Computed properties of Fr2LiScBr2Cl4 (I4/mmm)

Fr2LiScBr2Cl4 was derived from Fr2AgBiCl6 (Fm-3m; itself a constructed crystal) by replacing 33.3% of the Cl by Br in an ordered pattern, then replacing Bi by Sc, then replacing Ag by Li.

How was it computed?
r2SCAN: meta-GGA DFT (our DFT code), gave the structure
HSE06: hybrid DFT (our DFT code), at the r2SCAN geometry
PBEsol: plane-wave DFT (our DFT code), relaxed for itself

Computing times, on virtual CPUs of a shared AMD EPYC server
Method | k-points | One run
r2SCAN (our DFT code) | 4×4×4 | 38 s on 1 CPU
PBEsol (our DFT code) | 4×4×4 | 36 s on 1 CPU
r2SCAN+SOC (our DFT code) | 4×4×4 | 33 s on 2 CPUs
TASK (VASP) | 4×4×4 | not given
PBE0 (VASP) | 2×2×2 | not given
HSE06 (our DFT code) | 2×2×2 | 49 s on 1 CPU
One run is the wall time to compute the 10-atom cell from scratch, at fixed geometry with those k-points, plus any analysis of its bands, orbitals and charges, which differs between methods.

The formation energy's elemental references include the Br2 molecule.

Where are the atoms?
The crystal is tetragonal (I4/mmm). Its primitive cell in fractional coordinates:
a, b, c = 7.43, 7.527, 7.527 Å; α, β, γ = 59.14°, 60.43°, 60.43°
Br 0.7484 0.2516 0.2516
Br 0.2516 0.7484 0.7484
Cl 0.2619 0.7381 0.2619
Cl 0.7381 0.2619 0.7381
Cl 0.2619 0.2619 0.7381
Cl 0.7381 0.7381 0.2619
Li 0 0 0
Sc 0.5 0.5 0.5
Fr 0.25 0.25 0.25
Fr 0.75 0.75 0.75

Li has 2 Br at 2.71 and 4 Cl at 2.75 Å; Sc has 2 Br at 2.68 and 4 Cl at 2.50 Å.

What does the calculation predict?
Property | r2SCAN | HSE06 | PBEsol
Band gap (eV) | 3.82 | 4.87 | 3.41
Formation energy (eV/atom) | −2.266 | n/a | −2.030
Volume per atom (Å³) | 29.76 | n/a | 28.44
Mean static permittivity | n/a | n/a | 26.3
Bulk modulus (GPa) | n/a | n/a | 22
Harmonic-mean hole mass (m_e) | 1.33 | n/a | 1.19

In r2SCAN the gap is nearly direct; the valence edge is mainly Br p and Cl p; the conduction edge is mainly Sc d.

What is known of its stability?
At 0 K, r2SCAN finds it unstable, with imaginary vibration at the zone centre (down to 52i cm⁻¹), though PBEsol finds no imaginary vibration at the zone centre.